Relaxed crystal structures

Ac3Sn (Pm-3m), relaxed in r2SCAN:
{"group": "Pm-3m", "cell": {"a": 5.322}, "sites": [["Ac", "3c", 0, 0.5, 0.5], ["Sn", "1a", 0, 0, 0]]}

RaAc3 (Pm-3m), relaxed in r2SCAN:
{"group": "Pm-3m", "cell": {"a": 5.841}, "sites": [["Ac", "3c", 0, 0.5, 0.5], ["Ra", "1a", 0, 0, 0]]}

RaAc3 (Pm-3m), relaxed in PBEsol:
{"group": "Pm-3m", "cell": {"a": 5.652}, "sites": [["Ac", "3c", 0, 0.5, 0.5], ["Ra", "1a", 0, 0, 0]]}

BaAc3 (I4/mmm), relaxed in r2SCAN:
{"group": "I4/mmm", "cell": {"a": 5.8, "c": 11.534}, "sites": [["Ba", "2a", 0, 0, 0], ["Ac", "2b", 0, 0, 0.5], ["Ac", "4d", 0, 0.5, 0.25]]}

Ac3I (P-6m2), relaxed in r2SCAN:
{"group": "P-6m2", "cell": {"a": 4.17, "c": 11.724}, "sites": [["I", "1c", "1/3", "2/3", 0], ["Ac", "2g", 0, 0, 0.2276], ["Ac", "1f", "2/3", "1/3", 0.5]]}

Ac3As (P-6m2), relaxed in r2SCAN:
{"group": "P-6m2", "cell": {"a": 4.271, "c": 10.537}, "sites": [["As", "1c", "1/3", "2/3", 0], ["Ac", "2g", 0, 0, 0.1898], ["Ac", "1f", "2/3", "1/3", 0.5]]}

Ac3Ir (P-6m2), relaxed in r2SCAN:
{"group": "P-6m2", "cell": {"a": 4.138, "c": 10.471}, "sites": [["Ir", "1c", "1/3", "2/3", 0], ["Ac", "2g", 0, 0, 0.1734], ["Ac", "1f", "2/3", "1/3", 0.5]]}

Ac3Ir (P-3m1), relaxed in r2SCAN:
{"group": "P-3m1", "cell": {"a": 4.321, "c": 10.098}, "sites": [["Ir", "1a", 0, 0, 0], ["Ac", "2d", "1/3", "2/3", 0.1582], ["Ac", "1b", 0, 0, 0.5]]}

Ac3Ir (R3m), relaxed in r2SCAN:
{"group": "R3m", "cell": {"a": 4.3, "c": 30.521}, "sites": [["Ir", "3a", 0, 0, 0], ["Ac", "3a", 0, 0, 0.3859], ["Ac", "3a", 0, 0, 0.6133], ["Ac", "3a", 0, 0, 0.1652]]}

Ac3Pt (P-3m1), relaxed in PBEsol:
{"group": "P-3m1", "cell": {"a": 4.258, "c": 9.868}, "sites": [["Pt", "1a", 0, 0, 0], ["Ac", "2d", "1/3", "2/3", 0.1713], ["Ac", "1b", 0, 0, 0.5]]}

Ac3Os (P-3m1), relaxed in PBEsol:
{"group": "P-3m1", "cell": {"a": 4.264, "c": 9.517}, "sites": [["Os", "1a", 0, 0, 0], ["Ac", "2d", "1/3", "2/3", 0.162], ["Ac", "1b", 0, 0, 0.5]]}

Ac3Ir (R-3m), relaxed in r2SCAN:
{"group": "R-3m", "cell": {"a": 4.277, "c": 30.913}, "sites": [["Ir", "3a", 0, 0, 0], ["Ac", "6c", 0, 0, 0.2804], ["Ac", "3b", 0, 0, 0.5]]}

Ac3Ir (C2/m), relaxed in r2SCAN:
{"group": "C2/m", "cell": {"a": 7.521, "b": 12.971, "c": 7.345, "beta": 110.55}, "sites": [["Ir", "4g", 0, 0.1661, 0], ["Ac", "4i", 0.2377, 0, 0.2433], ["Ac", "8j", 0.2473, 0.1714, 0.7618]]}

Ac3Ir (Pnma), relaxed in r2SCAN:
{"group": "Pnma", "cell": {"a": 7.727, "b": 10.814, "c": 6.953}, "sites": [["Ac", "4c", 0.0454, 0.25, 0.8349], ["Ac", "8d", 0.1693, 0.0737, 0.3202], ["Ir", "4c", 0.8764, 0.25, 0.4359]]}
